Relaxed structures from a DFT study of these cases:
- the added Ru atom (originally bonded to 3 Ru) carrying 4 CO on Ru(0001) with an adatom
- the reaction Ru(CO)5* → Ru(CO)5(g) at the added Ru atom (originally bonded to 3 Ru) on Ru(0001) with an adatom
- the added Ru atom (originally bonded to 3 Ru) carrying 5 CO on Ru(0001) with an adatom
- the reaction Ru(CO)4* + CO(g) → Ru(CO)5* at the added Ru atom (originally bonded to 3 Ru) on Ru(0001) with an adatom
- the reaction Ru* + 5 CO(g) → Ru(CO)5(g) at the added Ru atom (originally bonded to 3 Ru) on Ru(0001) with an adatom
- the etch reaction Ru(s) + 5 CO(g) → Ru(CO)5(g) of bulk Ru (P63/mmc)

They can include metastable forms and reference structures, such as a clean host or a free molecule. Learned potentials proposed many of the starting structures, and made any amorphous part.

A slab (4 C, 4 O and 76 Ru atoms), relaxed in r2SCAN+rVV10 with the first 25 atoms held:
84
Lattice="13.485 0 0 6.7425 11.6784 0 0 0 25" pbc="T T F"
Ru 0 0 6
Ru 2.697 0 6
Ru 5.394 0 6
Ru 8.091 0 6
Ru 10.788 0 6
Ru 1.349 2.336 6
Ru 4.045 2.336 6
Ru 6.742 2.336 6
Ru 9.44 2.336 6
Ru 12.137 2.336 6
Ru 2.697 4.671 6
Ru 5.394 4.671 6
Ru 8.091 4.671 6
Ru 10.788 4.671 6
Ru 13.485 4.671 6
Ru 4.045 7.007 6
Ru 6.742 7.007 6
Ru 9.44 7.007 6
Ru 12.137 7.007 6
Ru 14.834 7.007 6
Ru 5.394 9.343 6
Ru 8.091 9.343 6
Ru 10.788 9.343 6
Ru 13.485 9.343 6
Ru 16.182 9.343 6
Ru 5.394 1.555 8.049
Ru 10.789 1.557 8.044
Ru 12.141 3.888 8.047
Ru 8.073 6.22 8.033
Ru 10.797 6.235 8.023
Ru 13.487 6.227 8.047
Ru 9.442 8.583 8.031
Ru 14.832 8.562 8.047
Ru 2.697 1.556 8.051
Ru 8.092 1.551 8.062
Ru 13.481 1.553 8.065
Ru 4.046 3.892 8.055
Ru 6.743 3.893 8.06
Ru 9.436 3.884 8.053
Ru 14.834 3.893 8.06
Ru 5.392 6.234 8.068
Ru 16.182 6.23 8.066
Ru 6.738 8.558 8.054
Ru 12.135 8.565 8.055
Ru 17.531 8.563 8.052
Ru 8.085 10.903 8.059
Ru 10.79 10.893 8.062
Ru 13.487 10.899 8.057
Ru 16.18 10.9 8.053
Ru 18.88 10.899 8.056
Ru 0 -0.001 10.108
Ru 1.352 2.335 10.105
Ru 4.047 2.333 10.105
Ru 6.741 2.337 10.103
Ru 9.421 2.307 10.102
Ru 12.153 2.317 10.106
Ru 8.078 4.634 10.097
Ru 10.797 4.623 10.134
Ru 2.701 4.666 10.107
Ru 5.378 4.653 10.105
Ru 13.513 4.654 10.098
Ru 6.737 6.998 10.142
Ru 9.401 7.045 10.083
Ru 14.851 7.001 10.106
Ru 17.516 7.012 10.109
Ru 16.186 9.344 10.102
Ru 8.089 9.379 10.091
Ru 10.784 9.367 10.111
Ru 13.491 9.358 10.099
Ru 18.865 9.351 10.103
Ru 9.442 11.674 10.105
Ru 12.134 11.675 10.105
Ru 14.831 11.673 10.108
Ru 17.531 11.666 10.102
Ru 12.166 7.018 10.162
C 8.642 6.73 11.991
C 10.839 4.38 12.231
Ru 10.608 6.348 12.285
O 7.516 6.892 12.388
C 12.49 6.984 12.397
O 10.967 3.423 12.906
O 13.428 7.337 12.997
C 10.422 6.428 14.186
O 10.312 6.466 15.322

A slab (4 C, 4 O and 76 Ru atoms), relaxed in r2SCAN+rVV10 with the first 25 atoms held:
84
Lattice="13.485 0 0 6.7425 11.6784 0 0 0 25" pbc="T T F"
Ru 0 0 6
Ru 2.697 0 6
Ru 5.394 0 6
Ru 8.091 0 6
Ru 10.788 0 6
Ru 1.349 2.336 6
Ru 4.045 2.336 6
Ru 6.742 2.336 6
Ru 9.44 2.336 6
Ru 12.137 2.336 6
Ru 2.697 4.671 6
Ru 5.394 4.671 6
Ru 8.091 4.671 6
Ru 10.788 4.671 6
Ru 13.485 4.671 6
Ru 4.045 7.007 6
Ru 6.742 7.007 6
Ru 9.44 7.007 6
Ru 12.137 7.007 6
Ru 14.834 7.007 6
Ru 5.394 9.343 6
Ru 8.091 9.343 6
Ru 10.788 9.343 6
Ru 13.485 9.343 6
Ru 16.182 9.343 6
Ru 8.091 6.227 8.049
Ru 10.776 6.213 8.037
Ru 13.511 6.218 8.028
Ru 9.438 8.561 8.048
Ru 12.137 8.584 8.031
Ru 10.789 10.905 8.045
Ru 16.18 10.901 8.05
Ru 18.878 10.9 8.048
Ru 2.696 1.556 8.064
Ru 5.395 1.556 8.056
Ru 8.089 1.556 8.05
Ru 10.787 1.558 8.055
Ru 13.484 1.557 8.054
Ru 4.045 3.891 8.053
Ru 6.744 3.893 8.057
Ru 9.435 3.891 8.062
Ru 12.136 3.894 8.058
Ru 14.827 3.888 8.067
Ru 5.394 6.227 8.058
Ru 16.186 6.232 8.054
Ru 6.734 8.565 8.054
Ru 14.828 8.569 8.06
Ru 17.529 8.564 8.054
Ru 8.085 10.905 8.055
Ru 13.483 10.897 8.062
Ru 2.698 0.036 10.102
Ru 5.395 0.004 10.108
Ru 10.786 0.002 10.104
Ru 13.468 0.02 10.102
Ru 1.358 2.315 10.107
Ru 4.048 2.331 10.107
Ru 6.74 2.336 10.107
Ru 9.437 2.333 10.102
Ru 12.13 2.318 10.103
Ru 10.742 4.646 10.104
Ru 2.713 4.671 10.102
Ru 5.392 4.67 10.107
Ru 8.086 4.666 10.11
Ru 13.5 4.668 10.134
Ru 4.05 7.005 10.107
Ru 6.712 6.989 10.098
Ru 12.172 6.979 10.069
Ru 14.869 7.017 10.093
Ru 16.184 9.344 10.103
Ru 18.852 9.346 10.098
Ru 8.054 9.358 10.115
Ru 13.481 9.355 10.119
Ru 14.831 11.673 10.105
Ru 9.439 6.998 10.175
Ru 10.812 9.34 10.151
C 9.452 8.519 11.719
C 12.431 6.181 12.013
O 8.452 9.073 12.207
O 13.069 5.219 12.357
Ru 11.217 7.708 12.392
C 12.238 8.913 13.401
C 10.416 7.042 13.968
O 12.853 9.655 14.025
O 9.918 6.629 14.911

A slab (4 C, 4 O and 76 Ru atoms), relaxed in r2SCAN+rVV10 with the first 25 atoms held:
84
Lattice="13.485 0 0 6.7425 11.6784 0 0 0 25" pbc="T T F"
Ru 0 0 6
Ru 2.697 0 6
Ru 5.394 0 6
Ru 8.091 0 6
Ru 10.788 0 6
Ru 1.349 2.336 6
Ru 4.045 2.336 6
Ru 6.742 2.336 6
Ru 9.44 2.336 6
Ru 12.137 2.336 6
Ru 2.697 4.671 6
Ru 5.394 4.671 6
Ru 8.091 4.671 6
Ru 10.788 4.671 6
Ru 13.485 4.671 6
Ru 4.045 7.007 6
Ru 6.742 7.007 6
Ru 9.44 7.007 6
Ru 12.137 7.007 6
Ru 14.834 7.007 6
Ru 5.394 9.343 6
Ru 8.091 9.343 6
Ru 10.788 9.343 6
Ru 13.485 9.343 6
Ru 16.182 9.343 6
Ru 2.699 1.557 8.049
Ru 9.431 3.885 8.044
Ru 8.094 6.231 8.05
Ru 10.778 6.224 8.037
Ru 13.504 6.222 8.041
Ru 12.136 8.588 8.039
Ru 17.532 8.565 8.05
Ru 5.395 1.558 8.055
Ru 8.094 1.556 8.053
Ru 10.79 1.555 8.053
Ru 13.484 1.552 8.054
Ru 4.044 3.893 8.063
Ru 6.74 3.889 8.057
Ru 12.139 3.887 8.061
Ru 14.831 3.895 8.058
Ru 5.397 6.229 8.056
Ru 16.185 6.234 8.064
Ru 6.745 8.565 8.056
Ru 9.439 8.564 8.054
Ru 14.838 8.561 8.053
Ru 8.091 10.899 8.054
Ru 10.784 10.894 8.062
Ru 13.49 10.904 8.057
Ru 16.182 10.901 8.055
Ru 18.881 10.901 8.051
Ru 2.699 0 10.107
Ru 8.094 0.007 10.107
Ru 4.042 2.333 10.105
Ru 6.738 2.317 10.102
Ru 9.452 2.317 10.1
Ru 12.139 2.327 10.105
Ru 14.832 2.338 10.103
Ru 10.809 4.628 10.112
Ru 13.473 4.63 10.109
Ru 2.716 4.657 10.108
Ru 5.371 4.668 10.101
Ru 8.06 4.658 10.13
Ru 4.068 7.012 10.105
Ru 6.722 7.037 10.099
Ru 14.853 7.005 10.135
Ru 12.173 7.069 10.095
Ru 8.085 9.348 10.106
Ru 18.879 9.347 10.104
Ru 10.787 9.361 10.114
Ru 13.495 9.39 10.091
Ru 16.195 9.354 10.101
Ru 6.751 11.67 10.106
Ru 12.137 11.677 10.108
Ru 17.529 11.674 10.103
Ru 9.456 7.002 10.177
C 9.217 5.686 11.907
C 13.032 6.713 11.962
O 8.254 5.064 12.309
Ru 11.085 6.295 12.342
O 14.172 6.837 12.34
C 11.41 4.954 13.639
C 10.733 7.628 13.635
O 11.608 4.126 14.402
O 10.497 8.424 14.423

A slab (5 C, 5 O and 76 Ru atoms), relaxed in r2SCAN+rVV10 with the first 25 atoms held:
86
Lattice="13.485 0 0 6.7425 11.6784 0 0 0 25" pbc="T T F"
Ru 0 0 6
Ru 2.697 0 6
Ru 5.394 0 6
Ru 8.091 0 6
Ru 10.788 0 6
Ru 1.349 2.336 6
Ru 4.045 2.336 6
Ru 6.742 2.336 6
Ru 9.44 2.336 6
Ru 12.137 2.336 6
Ru 2.697 4.671 6
Ru 5.394 4.671 6
Ru 8.091 4.671 6
Ru 10.788 4.671 6
Ru 13.485 4.671 6
Ru 4.045 7.007 6
Ru 6.742 7.007 6
Ru 9.44 7.007 6
Ru 12.137 7.007 6
Ru 14.834 7.007 6
Ru 5.394 9.343 6
Ru 8.091 9.343 6
Ru 10.788 9.343 6
Ru 13.485 9.343 6
Ru 16.182 9.343 6
Ru 4.045 3.892 8.046
Ru 8.072 6.215 8.037
Ru 10.788 6.227 8.036
Ru 13.504 6.215 8.037
Ru 9.447 8.577 8.042
Ru 12.129 8.577 8.043
Ru 16.182 10.902 8.048
Ru 18.879 10.902 8.048
Ru 2.701 1.555 8.057
Ru 5.39 1.555 8.057
Ru 8.093 1.563 8.054
Ru 10.788 1.559 8.053
Ru 13.483 1.563 8.054
Ru 6.745 3.89 8.055
Ru 9.448 3.902 8.061
Ru 12.128 3.902 8.062
Ru 14.831 3.89 8.055
Ru 5.393 6.23 8.055
Ru 16.183 6.23 8.055
Ru 6.739 8.569 8.052
Ru 14.837 8.569 8.052
Ru 17.53 8.569 8.057
Ru 8.089 10.908 8.056
Ru 10.788 10.874 8.083
Ru 13.487 10.908 8.056
Ru 2.697 0.037 10.113
Ru 5.394 0.037 10.112
Ru 8.112 0.038 10.099
Ru 10.788 0.001 10.106
Ru 13.464 0.038 10.099
Ru 1.354 2.329 10.105
Ru 4.045 2.339 10.106
Ru 6.737 2.329 10.105
Ru 9.442 2.341 10.105
Ru 12.134 2.341 10.105
Ru 2.7 4.671 10.104
Ru 5.391 4.672 10.104
Ru 8.077 4.66 10.105
Ru 10.788 4.715 10.14
Ru 13.499 4.66 10.105
Ru 6.7 6.986 10.093
Ru 9.377 6.962 10.118
Ru 12.199 6.962 10.118
Ru 14.875 6.986 10.093
Ru 17.53 7.011 10.103
Ru 16.204 9.347 10.099
Ru 18.858 9.347 10.099
Ru 8.035 9.386 10.127
Ru 13.541 9.386 10.127
Ru 10.788 9.357 10.306
C 9.313 8.467 11.599
C 12.261 8.471 11.599
O 8.39 9.016 12.235
O 13.184 9.019 12.235
Ru 10.789 7.032 12.468
C 9.396 5.857 13.03
C 12.185 5.859 13.028
O 8.575 5.188 13.465
O 13.009 5.194 13.463
C 10.787 8.066 14.077
O 10.787 8.686 15.032

A slab (5 C, 5 O and 76 Ru atoms), relaxed in r2SCAN+rVV10 with the first 25 atoms held:
86
Lattice="13.485 0 0 6.7425 11.6784 0 0 0 25" pbc="T T F"
Ru 0 0 6
Ru 2.697 0 6
Ru 5.394 0 6
Ru 8.091 0 6
Ru 10.788 0 6
Ru 1.349 2.336 6
Ru 4.045 2.336 6
Ru 6.742 2.336 6
Ru 9.44 2.336 6
Ru 12.137 2.336 6
Ru 2.697 4.671 6
Ru 5.394 4.671 6
Ru 8.091 4.671 6
Ru 10.788 4.671 6
Ru 13.485 4.671 6
Ru 4.045 7.007 6
Ru 6.742 7.007 6
Ru 9.44 7.007 6
Ru 12.137 7.007 6
Ru 14.834 7.007 6
Ru 5.394 9.343 6
Ru 8.091 9.343 6
Ru 10.788 9.343 6
Ru 13.485 9.343 6
Ru 16.182 9.343 6
Ru 9.432 3.89 8.036
Ru 12.14 3.886 8.05
Ru 10.788 6.214 8.024
Ru 13.498 6.222 8.039
Ru 12.137 8.582 8.035
Ru 8.088 10.902 8.046
Ru 16.182 10.901 8.05
Ru 18.88 10.902 8.048
Ru 2.697 1.561 8.051
Ru 5.396 1.558 8.058
Ru 8.091 1.554 8.054
Ru 10.79 1.556 8.055
Ru 13.485 1.555 8.055
Ru 4.044 3.893 8.059
Ru 6.739 3.896 8.064
Ru 14.826 3.895 8.063
Ru 5.396 6.229 8.052
Ru 8.097 6.226 8.066
Ru 16.189 6.231 8.059
Ru 6.745 8.564 8.051
Ru 9.443 8.562 8.068
Ru 14.83 8.57 8.052
Ru 17.53 8.564 8.052
Ru 10.786 10.9 8.057
Ru 13.492 10.897 8.067
Ru 2.7 0.008 10.103
Ru 5.384 0.013 10.103
Ru 8.106 0.009 10.106
Ru 13.483 0.001 10.103
Ru 4.041 2.336 10.106
Ru 6.729 2.325 10.1
Ru 9.445 2.302 10.092
Ru 12.142 2.321 10.105
Ru 14.829 2.338 10.106
Ru 8.068 4.626 10.135
Ru 10.791 4.643 10.149
Ru 5.372 4.669 10.106
Ru 13.47 4.674 10.124
Ru 16.182 4.675 10.11
Ru 4.052 7.01 10.105
Ru 6.698 7.023 10.13
Ru 12.202 7.03 10.106
Ru 14.873 6.992 10.092
Ru 16.198 9.348 10.099
Ru 8.073 9.374 10.139
Ru 10.784 9.395 10.101
Ru 13.484 9.364 10.133
Ru 18.855 9.355 10.098
Ru 17.533 11.673 10.101
Ru 9.418 7.048 10.224
C 8.357 7.71 11.713
C 9.723 4.887 11.943
C 12.447 7.723 12.017
O 8.648 4.511 12.35
Ru 11.339 6.042 12.366
O 12.997 8.695 12.452
O 7.98 7.842 12.816
C 12.497 4.956 13.361
O 13.187 4.283 13.982
C 10.596 6.744 13.975
O 10.172 7.167 14.945

A molecule (5 C, 5 O and 1 Ru atoms), relaxed in r2SCAN+rVV10:
11
pbc="F F F"
Ru 0 -0.001 0.001
C 0.317 0.744 -1.767
O 0.504 1.179 -2.801
C -0.319 -0.751 1.766
O -0.506 -1.191 2.799
C 1.205 1.314 0.773
O 1.913 2.088 1.225
C 0.689 -1.714 -0.603
O 1.096 -2.721 -0.96
C -1.893 0.406 -0.167
O -3.006 0.647 -0.266
